Relaxed point defects in KBaTaPdO6 (P63mc)

Each is one defect in a periodic cell, named by the atoms that it adds and removes. Nearby atoms may have rearranged, and its site needn't be the most stable one. Unless it was free, the lattice is the bulk crystal's, which may come from another functional.

One O vacancy (Ba12K12O71Pd12Ta12), relaxed in r2SCAN+rVV10:
119
Lattice="-8.5282 -4.9238 0 8.5282 -4.9238 0 0 0 18.8282" pbc="T T T"
K -2.834 -4.929 0.049
K 2.851 -4.924 0.023
K 0.004 -0.007 0.023
Ta -5.682 -3.285 1.184
Ta 0.009 -3.288 1.207
Ta 5.695 -3.287 1.207
O -4.292 -4.087 2.211
O -2.788 -6.654 2.339
O 2.843 -6.606 2.269
O -7.071 -4.082 2.269
O -1.317 -4.106 2.339
O 1.422 -4.077 2.261
O 4.308 -4.108 2.28
O 7.085 -4.116 2.261
O 0.026 -1.676 2.28
K 0.034 -6.584 2.424
K -5.66 -6.562 2.488
K -2.833 -1.665 2.488
Pd -8.519 -4.919 3.362
Pd -2.815 -4.94 3.407
Pd 2.843 -4.935 3.362
O -0.009 -8.341 4.708
O -7.223 -5.652 4.702
O -4.1 -5.7 4.706
O 1.534 -5.669 4.708
O 4.126 -5.69 4.702
O -2.8 -3.447 4.706
O 2.851 -3.45 4.709
Ba -5.659 -3.298 4.678
Ba 5.663 -3.344 4.681
Ba 0.041 -3.232 4.681
O -1.273 -0.744 4.709
Pd -2.787 -4.956 5.973
Pd -8.512 -4.921 6.031
Pd 2.849 -4.939 6.031
O -2.774 -6.68 7.04
Ba -5.653 -6.564 6.954
Ba 0.043 -6.59 7.024
O -1.287 -4.105 7.04
Ba -2.828 -1.67 6.954
O 2.855 -6.626 7.115
O -7.048 -4.083 7.115
O 1.424 -4.079 7.135
O 4.328 -4.11 7.102
O 7.087 -4.118 7.135
O 0.038 -1.693 7.102
O -4.295 -4.085 7.177
Ta -5.664 -3.295 8.334
Ta 0.017 -3.292 8.31
Ta 5.703 -3.292 8.31
O -4.271 -7.363 9.34
O -1.444 -2.468 9.34
O -1.404 -7.377 9.376
O 1.394 -7.37 9.371
O 4.273 -7.371 9.399
O -5.694 -4.939 9.399
K -2.827 -4.933 9.427
O 0.001 -4.943 9.376
K 2.859 -4.928 9.443
O 5.691 -4.948 9.383
O 1.445 -2.455 9.383
K 0.012 -0.012 9.443
Ta 0.011 -6.572 10.616
Ta -2.831 -1.646 10.608
Ta 2.852 -1.649 10.608
O 0.01 -8.177 11.685
O -4.278 -5.775 11.678
O -1.379 -5.769 11.69
O 1.401 -5.768 11.685
O 4.318 -5.771 11.699
O -2.823 -3.255 11.678
O 2.869 -3.258 11.676
O -1.429 -0.856 11.676
O 1.471 -0.854 11.699
K -2.829 -8.213 11.905
K -5.671 -3.291 11.911
K 0.012 -3.291 11.905
Pd -2.833 -4.929 12.775
Pd 2.856 -4.929 12.777
Pd 0.011 -0.008 12.777
Ba -5.673 -6.57 14.095
Ba 0.006 -6.568 14.096
O -2.836 -6.414 14.121
O 2.848 -6.412 14.121
O -7.237 -4.184 14.121
O -4.123 -4.185 14.118
O -1.549 -4.185 14.121
O 1.566 -4.183 14.117
O 4.139 -4.187 14.121
O 7.248 -4.189 14.117
Ba -2.832 -1.65 14.095
O 0.01 -1.491 14.121
Pd -2.837 -4.927 15.445
Pd 2.851 -4.927 15.445
Pd 0.007 -0.006 15.445
Ba -5.678 -3.287 16.363
Ba 0.008 -3.286 16.369
Ba 5.692 -3.288 16.369
O 0 -8.159 16.528
O -4.295 -5.776 16.534
O -1.376 -5.771 16.529
O 1.38 -5.768 16.528
O 4.322 -5.775 16.517
O -2.831 -3.24 16.534
O 2.862 -3.24 16.537
O -1.448 -0.859 16.537
O 1.477 -0.855 16.517
Ta 0.001 -6.565 17.732
Ta -2.838 -1.645 17.74
Ta 2.848 -1.644 17.74
O -4.246 -7.38 18.823
O -1.438 -7.394 18.796
O 1.428 -7.389 18.785
O 4.237 -7.387 18.772
O -5.698 -4.899 18.772
O -0.001 -4.906 18.796
O 5.686 -4.907 18.784
O -1.417 -2.48 18.823
O 1.408 -2.471 18.784
